Relaxed structures: Pm-3m RuAl(100) on R3m BaTiO3(11-20)

8 cells of RuAl(100) on 3 of BaTiO3(11-20), with [010] along [1-102]; the film is strained by +0.8% and −4.9% in the plane and +2.4% along its normal. The learned potential PET-MAD placed the film on the substrate, for up to three pairs of terminations. DFT then relaxed up to 6 Å on each side of the interface, with the rest of the substrate held and the rest of the film rigid, and the same atoms of each slab alone.

The interface (32 Al, 21 Ba, 63 O, 32 Ru and 21 Ti atoms), relaxed in r2SCAN+rVV10:
169
Lattice="0.0153 5.6645 0 -12.0047 0 0 0 0 44.8" pbc="T T F"
O -10.03 4.232 6.784
O -6.028 4.232 6.784
O -2.026 4.232 6.784
Ba -8.007 5.642 7.816
Ba -4.006 5.642 7.816
Ba -0.004 5.642 7.816
O -8.044 2.667 7.96
O -4.043 2.667 7.96
O -0.041 2.667 7.96
Ti -10 3.031 8.04
Ti -5.999 3.031 8.04
Ti -1.997 3.031 8.04
O -10.047 1.244 9.3
O -6.046 1.244 9.3
O -2.044 1.244 9.3
O -10.034 4.158 9.451
O -6.033 4.158 9.451
O -2.031 4.158 9.451
Ti -9.947 0.079 10.758
Ti -5.945 0.079 10.758
Ti -1.943 0.079 10.758
Ba -7.998 2.823 10.814
Ba -3.997 2.823 10.814
Ba 0.005 2.823 10.814
O -8.064 5.612 10.762
O -4.062 5.612 10.762
O -0.061 5.612 10.762
O -10.043 1.338 12.179
O -6.042 1.338 12.179
O -2.04 1.338 12.179
O -10.036 4.17 12.214
O -6.034 4.17 12.214
O -2.032 4.17 12.214
O -8.064 2.771 13.61
O -4.062 2.771 13.61
O -0.06 2.771 13.61
Ti -9.958 2.886 13.61
Ti -5.956 2.886 13.61
Ti -1.955 2.886 13.61
Ba -7.99 5.661 13.61
Ba -3.989 5.661 13.61
Ba 0.013 5.661 13.61
O -10.043 1.338 15.041
O -6.042 1.338 15.041
O -2.04 1.338 15.041
O -10.036 4.17 15.006
O -6.034 4.17 15.006
O -2.032 4.17 15.006
Ti -9.966 0.054 16.437
Ti -5.964 0.054 16.437
Ti -1.962 0.054 16.437
Ba -7.998 2.829 16.437
Ba -3.997 2.829 16.437
Ba 0.005 2.829 16.437
O -8.056 5.604 16.437
O -4.054 5.604 16.437
O -0.053 5.604 16.437
O -10.043 1.338 17.833
O -6.042 1.338 17.833
O -2.04 1.338 17.833
O -10.036 4.17 17.868
O -6.034 4.17 17.868
O -2.032 4.17 17.868
O -8.064 2.771 19.264
O -4.062 2.771 19.264
O -0.06 2.771 19.264
Ti -9.958 2.886 19.264
Ti -5.956 2.886 19.264
Ti -1.955 2.886 19.264
Ba -7.99 5.661 19.264
Ba -3.989 5.661 19.264
Ba 0.013 5.661 19.264
O -2.032 4.153 20.639
O -2.039 1.336 20.726
O -10.036 1.353 20.713
O -6.046 1.351 20.712
O -10.028 4.183 20.67
O -6.036 4.186 20.67
Ti -9.993 0.035 22.043
Ti -5.948 0.032 22.041
Ba -8.007 2.808 22.036
Ba -3.926 2.804 22.106
Ba -0.074 2.806 22.102
O -8.065 5.602 22.109
O -4.065 5.595 22.076
O -0.026 5.594 22.083
Ti -1.957 0.024 22.182
O -10.088 1.311 23.532
O -5.979 1.308 23.531
O -10.074 4.161 23.515
O -5.983 4.162 23.513
O -2.023 4.157 23.478
O -2.025 1.271 23.565
O -8.025 2.62 24.709
Ti -6.076 2.85 24.803
Ti -9.954 2.85 24.802
Ba -4.091 0.001 24.879
Ba -8.01 5.593 24.873
Ba -11.934 5.663 24.89
O -3.98 2.711 25.226
O -0.066 2.709 25.234
Ti -2.016 3.03 25.195
O -2.011 4.688 26.072
O -9.786 3.981 26.25
O -6.257 3.976 26.251
Ru -3.552 2.415 27.442
Ru -0.49 2.415 27.449
Ru -9.637 2.303 27.609
Ru -6.415 2.303 27.61
Ru -3.322 5.094 27.728
Ru -0.708 5.096 27.73
Ru -9.622 5.352 27.703
Ru -6.41 5.351 27.702
Al -11.184 0.974 29.103
Al -8.028 1.004 29.123
Al -4.872 0.976 29.099
Al -2.027 1.035 29.108
Al -11.084 3.787 29.135
Al -8.019 3.809 29.059
Al -4.958 3.786 29.132
Al -2.019 3.681 29.217
Ru -9.54 2.388 30.599
Ru -6.509 2.388 30.599
Ru -9.526 5.221 30.597
Ru -6.507 5.222 30.597
Ru -3.526 2.365 30.666
Ru -0.519 2.365 30.667
Ru -3.499 5.209 30.652
Ru -0.532 5.209 30.653
Al -8.028 0.966 32.13
Al -8.02 3.798 32.12
Al -11.008 0.955 32.154
Al -5.048 0.955 32.154
Al -2.027 0.959 32.176
Al -11.008 3.802 32.15
Al -5.034 3.801 32.15
Al -2.019 3.792 32.172
Ru -9.525 2.378 33.659
Ru -6.524 2.378 33.659
Ru -3.523 2.378 33.659
Ru -0.522 2.378 33.659
Ru -9.518 5.21 33.659
Ru -6.516 5.21 33.659
Ru -3.515 5.21 33.659
Ru -0.514 5.21 33.659
Al -11.029 0.962 35.145
Al -8.028 0.962 35.145
Al -5.027 0.962 35.145
Al -2.026 0.962 35.145
Al -11.021 3.794 35.145
Al -8.02 3.794 35.145
Al -5.019 3.794 35.145
Al -2.018 3.794 35.145
Ru -9.525 2.377 36.699
Ru -6.523 2.377 36.699
Ru -3.522 2.377 36.699
Ru -0.521 2.377 36.699
Ru -9.517 5.21 36.699
Ru -6.516 5.21 36.699
Ru -3.515 5.21 36.699
Ru -0.513 5.21 36.699
Al -11.029 0.965 38.024
Al -8.028 0.965 38.024
Al -5.026 0.965 38.024
Al -2.025 0.965 38.024
Al -11.021 3.797 38.024
Al -8.02 3.797 38.024
Al -5.019 3.797 38.024
Al -2.018 3.797 38.024

The strained slab of Pm-3m RuAl(100) alone (32 Al and 32 Ru atoms), relaxed in r2SCAN+rVV10:
64
Lattice="0.0153 5.6645 0 -12.0047 0 0 0 0 24" pbc="T T F"
Ru -9.735 2.217 6.815
Ru -3.732 2.216 6.814
Ru -6.327 2.501 6.814
Ru -0.325 2.501 6.814
Ru -6.726 5.049 6.814
Ru -0.723 5.049 6.815
Ru -9.32 5.332 6.814
Ru -3.318 5.334 6.814
Al -11.101 0.87 8.311
Al -5.099 0.869 8.311
Al -7.969 1.016 8.311
Al -1.967 1.016 8.311
Al -8.093 3.701 8.311
Al -2.091 3.701 8.311
Al -10.963 3.848 8.311
Al -4.96 3.848 8.311
Ru -9.556 2.341 9.792
Ru -3.554 2.341 9.791
Ru -6.507 2.376 9.791
Ru -0.504 2.376 9.792
Ru -9.5 5.208 9.791
Ru -6.547 5.173 9.791
Ru -3.498 5.208 9.791
Ru -0.545 5.173 9.791
Al -11.047 0.932 11.312
Al -5.045 0.932 11.312
Al -8.024 0.952 11.312
Al -2.022 0.952 11.312
Al -11.018 3.785 11.312
Al -8.039 3.765 11.312
Al -5.016 3.785 11.312
Al -2.036 3.765 11.312
Ru -9.532 2.358 12.81
Ru -6.531 2.358 12.81
Ru -3.53 2.358 12.81
Ru -0.529 2.358 12.81
Ru -9.525 5.191 12.81
Ru -6.523 5.191 12.81
Ru -3.522 5.191 12.81
Ru -0.521 5.191 12.81
Al -11.036 0.942 14.296
Al -8.035 0.942 14.296
Al -5.034 0.942 14.296
Al -2.033 0.942 14.296
Al -11.028 3.774 14.296
Al -8.027 3.774 14.296
Al -5.026 3.774 14.296
Al -2.025 3.774 14.296
Ru -9.532 2.358 15.85
Ru -6.53 2.358 15.85
Ru -3.529 2.358 15.85
Ru -0.528 2.358 15.85
Ru -9.524 5.19 15.85
Ru -6.523 5.19 15.85
Ru -3.522 5.19 15.85
Ru -0.52 5.19 15.85
Al -11.036 0.945 17.176
Al -8.034 0.945 17.176
Al -5.033 0.945 17.176
Al -2.032 0.945 17.176
Al -11.028 3.778 17.176
Al -8.027 3.778 17.176
Al -5.026 3.778 17.176
Al -2.025 3.778 17.176

The interface (32 Al, 21 Ba, 63 O, 32 Ru and 21 Ti atoms), relaxed in r2SCAN+rVV10:
169
Lattice="0.0153 5.6645 0 -12.0047 0 0 0 0 44.8" pbc="T T F"
O -10.03 4.232 6.585
O -6.028 4.232 6.585
O -2.026 4.232 6.585
Ba -8.007 5.642 7.617
Ba -4.006 5.642 7.617
Ba -0.004 5.642 7.617
O -8.044 2.667 7.76
O -4.043 2.667 7.76
O -0.041 2.667 7.76
Ti -10 3.031 7.84
Ti -5.999 3.031 7.84
Ti -1.997 3.031 7.84
O -10.047 1.244 9.101
O -6.046 1.244 9.101
O -2.044 1.244 9.101
O -10.034 4.158 9.251
O -6.033 4.158 9.251
O -2.031 4.158 9.251
Ti -9.947 0.079 10.558
Ti -5.945 0.079 10.558
Ti -1.943 0.079 10.558
Ba -7.998 2.823 10.615
Ba -3.997 2.823 10.615
Ba 0.005 2.823 10.615
O -8.064 5.612 10.562
O -4.062 5.612 10.562
O -0.061 5.612 10.562
O -10.043 1.338 11.979
O -6.042 1.338 11.979
O -2.04 1.338 11.979
O -10.036 4.17 12.015
O -6.034 4.17 12.015
O -2.032 4.17 12.015
O -8.064 2.771 13.411
O -4.062 2.771 13.411
O -0.06 2.771 13.411
Ti -9.958 2.886 13.411
Ti -5.956 2.886 13.411
Ti -1.955 2.886 13.411
Ba -7.99 5.661 13.411
Ba -3.989 5.661 13.411
Ba 0.013 5.661 13.411
O -10.043 1.338 14.842
O -6.042 1.338 14.842
O -2.04 1.338 14.842
O -10.036 4.17 14.806
O -6.034 4.17 14.806
O -2.032 4.17 14.806
Ti -9.966 0.054 16.237
Ti -5.964 0.054 16.237
Ti -1.962 0.054 16.237
Ba -7.998 2.829 16.237
Ba -3.997 2.829 16.237
Ba 0.005 2.829 16.237
O -8.056 5.604 16.237
O -4.054 5.604 16.237
O -0.053 5.604 16.237
O -10.043 1.338 17.633
O -6.042 1.338 17.633
O -2.04 1.338 17.633
O -10.036 4.17 17.668
O -6.034 4.17 17.668
O -2.032 4.17 17.668
O -8.064 2.771 19.064
O -4.062 2.771 19.064
O -0.06 2.771 19.064
Ti -9.958 2.886 19.064
Ti -5.956 2.886 19.064
Ti -1.955 2.886 19.064
Ba -7.99 5.661 19.064
Ba -3.989 5.661 19.064
Ba 0.013 5.661 19.064
O -10.043 1.358 20.542
O -6.021 1.359 20.541
O -10.029 4.202 20.473
O -6.013 4.204 20.474
O -2.018 4.205 20.515
O -2.028 1.364 20.567
Ba -8.003 2.792 21.835
Ti -10.02 0.009 21.862
Ti -6.015 0.01 21.862
Ba -3.999 2.784 21.869
Ba -0.007 2.783 21.872
O -8.025 5.61 21.935
O -4.005 5.599 21.948
Ti -2.003 5.664 21.858
O -0.039 5.596 21.952
O -10.041 4.099 23.246
O -6.002 4.108 23.25
O -10.093 1.245 23.41
O -6.002 1.249 23.409
O -2.027 4.168 23.404
O -2.047 1.3 23.491
O -8.057 2.637 24.609
Ti -9.918 2.865 24.582
Ti -5.971 2.871 24.583
Ti -1.962 2.853 24.644
Ba -11.961 5.59 24.744
Ba -8.011 5.607 24.738
Ba -4.046 5.589 24.743
O -4.067 2.698 24.787
O -0.092 2.705 24.802
O -9.928 4.123 25.947
O -6.186 4.104 25.953
O -2.075 3.944 26.336
Al -9.645 3.999 27.699
Al -6.498 3.996 27.702
Al -3.386 3.961 27.812
Al -0.752 3.966 27.813
Al -9.626 1.197 27.903
Al -6.532 1.193 27.925
Al -3.526 1.171 28.042
Al -0.63 1.171 28.038
Ru -8.068 5.389 29.121
Ru -11.108 2.623 29.232
Ru -8.076 2.627 29.191
Ru -5.043 2.622 29.236
Ru -11.108 5.373 29.195
Ru -5.025 5.37 29.198
Ru -2.073 2.581 29.407
Ru -2.066 5.399 29.39
Al -9.578 1.16 30.73
Al -6.582 1.159 30.734
Al -3.635 1.159 30.846
Al -0.518 1.159 30.844
Al -9.564 4.01 30.769
Al -6.581 4.01 30.771
Al -3.601 4 30.867
Al -0.536 4.001 30.865
Ru -11.047 2.579 32.325
Ru -8.076 2.576 32.296
Ru -5.104 2.579 32.326
Ru -2.073 2.574 32.35
Ru -11.039 5.418 32.325
Ru -8.069 5.422 32.296
Ru -5.097 5.418 32.326
Ru -2.065 5.421 32.347
Al -9.58 1.167 33.815
Al -6.579 1.167 33.815
Al -3.578 1.167 33.815
Al -0.577 1.167 33.815
Al -9.573 3.999 33.815
Al -6.571 3.999 33.815
Al -3.57 3.999 33.815
Al -0.569 3.999 33.815
Ru -11.075 2.583 35.328
Ru -8.074 2.583 35.328
Ru -5.073 2.583 35.328
Ru -2.072 2.583 35.328
Ru -11.068 5.416 35.328
Ru -8.067 5.416 35.328
Ru -5.066 5.416 35.328
Ru -2.064 5.416 35.328
Al -9.578 1.168 36.826
Al -6.577 1.168 36.826
Al -3.576 1.168 36.826
Al -0.575 1.168 36.826
Al -9.571 4 36.826
Al -6.569 4 36.826
Al -3.568 4 36.826
Al -0.567 4 36.826
Ru -11.075 2.584 38.274
Ru -8.073 2.584 38.274
Ru -5.072 2.584 38.274
Ru -2.071 2.584 38.274
Ru -11.067 5.416 38.274
Ru -8.066 5.416 38.274
Ru -5.065 5.416 38.274
Ru -2.063 5.416 38.274

The strained slab of Pm-3m RuAl(100) alone (32 Al and 32 Ru atoms), relaxed in r2SCAN+rVV10:
64
Lattice="0.0153 5.6645 0 -12.0047 0 0 0 0 24" pbc="T T F"
Al -9.587 1.183 6.85
Al -6.586 1.183 6.85
Al -3.584 1.183 6.85
Al -0.583 1.183 6.85
Al -9.579 4.016 6.85
Al -6.578 4.016 6.85
Al -3.577 4.016 6.85
Al -0.576 4.016 6.85
Ru -11.084 2.599 8.131
Ru -8.082 2.599 8.131
Ru -5.081 2.599 8.131
Ru -2.08 2.599 8.131
Ru -11.076 5.432 8.131
Ru -8.075 5.432 8.131
Ru -5.074 5.432 8.131
Ru -2.072 5.432 8.131
Al -9.587 1.183 9.699
Al -6.586 1.183 9.699
Al -3.585 1.183 9.699
Al -0.583 1.183 9.699
Al -9.579 4.016 9.699
Al -6.578 4.016 9.699
Al -3.577 4.016 9.699
Al -0.576 4.016 9.699
Ru -11.084 2.599 11.208
Ru -8.082 2.599 11.208
Ru -5.081 2.599 11.208
Ru -2.08 2.599 11.208
Ru -11.076 5.432 11.208
Ru -8.075 5.432 11.208
Ru -5.074 5.432 11.208
Ru -2.072 5.432 11.208
Al -9.587 1.183 12.705
Al -6.586 1.183 12.705
Al -3.585 1.183 12.705
Al -0.584 1.183 12.705
Al -9.579 4.015 12.705
Al -6.578 4.015 12.705
Al -3.577 4.015 12.705
Al -0.576 4.015 12.705
Ru -11.082 2.6 14.217
Ru -8.081 2.6 14.217
Ru -5.08 2.6 14.217
Ru -2.079 2.6 14.217
Ru -11.075 5.432 14.217
Ru -8.073 5.432 14.217
Ru -5.072 5.432 14.217
Ru -2.071 5.432 14.217
Al -9.585 1.184 15.716
Al -6.584 1.184 15.716
Al -3.583 1.184 15.716
Al -0.582 1.184 15.716
Al -9.577 4.016 15.716
Al -6.576 4.016 15.716
Al -3.575 4.016 15.716
Al -0.574 4.016 15.716
Ru -11.081 2.6 17.164
Ru -8.08 2.6 17.164
Ru -5.079 2.6 17.164
Ru -2.078 2.6 17.164
Ru -11.074 5.433 17.164
Ru -8.073 5.433 17.164
Ru -5.071 5.433 17.164
Ru -2.07 5.433 17.164
